Relaxed structures: Zn0.5625Mg0.4375S/Zn0.5Cd0.125Mg0.375S0.75Se0.125Te0.125 on GaAs(001)

Each layer is strained to the substrate's lattice, and an alloy is one quasirandom cell.

A superlattice of the two layers (Cd3Mg19S43Se3Te2Zn26), relaxed in r2SCAN:
96
Lattice="7.9917 0 0 0 7.9917 0 0 0 32.8296" pbc="T T T"
Zn 0.03 0.034 0.535
Zn 3.969 0.027 0.537
Zn 0.025 3.965 0.588
Mg 3.991 3.978 0.566
S 5.998 0.008 1.772
S 1.998 0.073 1.853
S 1.955 3.938 1.944
S 6.052 3.993 1.887
Zn 1.983 1.969 3.238
Mg 6.007 1.957 3.229
Mg 1.988 6.037 3.239
Mg 6.013 6.039 3.226
S 0.061 1.942 4.588
S 3.936 1.947 4.567
S 4.001 6.049 4.627
S 0.002 6.053 4.65
Zn 0.026 0.025 5.941
Zn 3.972 0.026 5.932
Mg 0.025 3.977 5.959
Mg 3.976 3.978 5.952
S 5.999 0.068 7.191
S 1.994 0.002 7.258
S 5.995 3.946 7.314
S 2.002 3.998 7.377
Zn 1.99 1.962 8.588
Zn 6.009 1.966 8.574
Zn 1.987 6.032 8.599
Mg 6.003 6.04 8.587
S 4.001 1.926 9.839
S 0.002 1.978 9.879
S 0.062 6.011 9.939
S 3.937 6.064 9.901
Zn 0.021 0.022 11.207
Zn 3.978 0.023 11.203
Zn 0.026 3.973 11.173
Mg 3.972 3.975 11.177
S 1.998 0.053 12.513
S 1.935 3.934 12.537
S 6.055 4.004 12.466
S 5.997 7.984 12.468
Zn 1.976 1.983 13.849
Mg 6.021 2.006 13.85
Mg 1.978 5.992 13.878
Mg 6.021 5.982 13.888
S 0.069 1.966 15.226
S 3.937 2.035 15.159
S 0.013 6 15.321
S 3.99 5.955 15.259
Zn 0.086 3.945 16.518
Zn 3.914 3.955 16.508
Zn 0.023 0.021 16.584
Mg 3.993 0.036 16.585
Se 5.999 3.899 17.842
S 1.942 0.03 17.924
S 6.071 0.093 17.907
S 2 3.929 17.889
Zn 1.968 1.975 19.224
Zn 6.039 1.961 19.32
Mg 1.975 5.977 19.265
Cd 6.041 6.015 19.396
S 3.971 1.953 20.497
S 0.046 2.018 20.624
S 3.894 6.031 20.755
S 0.129 5.951 20.851
Mg 3.826 3.908 21.938
Zn 0.141 3.915 22.046
Mg 3.942 0.091 22.086
Mg 0.073 0.055 22.151
S 1.975 3.813 23.511
Te 6.016 3.933 23.546
Se 5.975 0.096 23.627
S 2.034 0.15 23.588
Cd 2.084 5.954 24.884
Zn 1.994 1.996 25.045
Mg 5.787 6.095 25.144
Zn 6.016 1.968 25.235
S 3.945 2.033 26.424
S 0.062 1.975 26.481
Te 0.002 6.014 26.674
S 3.94 5.954 26.666
Mg 3.958 0.08 27.933
Zn 3.913 3.913 27.852
Zn 0.092 3.781 27.979
Zn 0.045 0.218 28.051
Se 5.969 3.847 29.243
S 6.034 0.168 29.277
S 2.032 3.886 29.308
S 1.969 0.111 29.372
Mg 1.973 5.989 30.631
Zn 2.018 2.009 30.734
Cd 6.024 6.048 30.685
Zn 6.006 1.952 30.778
S 3.999 1.95 32.023
S 0.022 2.016 32.049
S 3.916 6.048 32.1
S 0.084 5.981 32.169
